Relaxed surfaces of Ti3BO (Pnma)

Miller indices refer to the conventional cell with roughly a = 5.8 Å, b = 7.5 Å, c = 5.2 Å. A slab's termination, or an adsorbate's site, needn't be the most stable one. Unless it was free, the lattice is the bulk crystal's, which may come from another functional.

A (120) slab (16 B, 16 O and 48 Ti atoms), relaxed in PBEsol:
80
Lattice="5.1628 0 0 0 13.8191 0 0 0 26.9912" pbc="T T F"
Ti 0.742 12.425 7.601
B 0.244 10.296 7.786
Ti 3.685 6.17 7.923
O 0.143 0.452 7.957
Ti 1.827 3.783 7.977
O 0.067 7.32 8.031
Ti 3.336 10.97 8.103
Ti 1.647 8.467 8.215
B 4.858 4.289 8.434
Ti 4.377 2.128 8.631
Ti 1.734 0.996 9.055
Ti 0.855 6.012 9.349
Ti 4.338 8.63 9.311
B 2.282 12.551 9.265
O 2.609 2.798 9.536
O 2.567 9.737 9.531
Ti 4.337 13.346 9.621
Ti 0.814 10.85 9.811
B 2.851 6.872 9.865
Ti 3.434 4.611 10.189
Ti 0.849 3.424 10.497
B 0.195 1.205 10.75
Ti 1.821 8.531 11.01
Ti 3.389 11.032 10.959
O 0.028 5.255 11.099
O 5.109 12.181 11.143
Ti 3.316 1.948 11.245
Ti 1.707 13.284 11.328
B 4.916 9.286 11.504
Ti 4.331 7.066 11.725
Ti 1.74 5.868 12.068
B 2.335 3.646 12.333
Ti 4.298 13.474 12.529
Ti 0.734 10.985 12.627
O 2.556 0.771 12.717
O 2.58 7.678 12.692
Ti 4.402 4.39 12.794
Ti 0.818 1.89 12.884
B 2.808 11.708 13.102
Ti 3.411 9.492 13.336
Ti 0.83 8.304 13.655
B 0.226 6.087 13.889
Ti 3.399 2.086 14.107
Ti 1.821 13.405 14.197
O 5.137 3.205 14.274
O 5.161 10.117 14.299
Ti 3.316 6.81 14.365
Ti 1.717 4.321 14.462
B 4.916 0.33 14.658
Ti 4.322 11.928 14.923
Ti 1.749 10.73 15.267
B 2.334 8.509 15.487
Ti 0.735 2.029 15.746
Ti 4.288 4.511 15.663
O 2.528 5.614 15.848
O 2.609 12.541 15.892
Ti 0.807 6.763 16.032
Ti 4.402 9.265 15.981
B 2.777 2.771 16.242
Ti 3.431 0.552 16.494
Ti 0.852 13.184 16.802
B 0.27 10.923 17.126
Ti 3.395 6.945 17.181
Ti 1.756 4.449 17.37
O 0.028 1.178 17.455
O 5.148 8.058 17.46
Ti 3.436 11.784 17.642
B 4.864 5.244 17.726
Ti 1.756 9.165 17.68
Ti 4.316 2.981 17.936
Ti 1.795 1.848 18.36
B 2.276 13.506 18.558
Ti 4.228 9.329 18.776
Ti 0.754 6.825 18.888
Ti 4.408 0.193 19.014
O 2.724 3.524 19.034
O 2.648 10.475 18.96
Ti 1.103 11.625 19.068
B 2.825 7.5 19.205
Ti 3.324 5.37 19.39
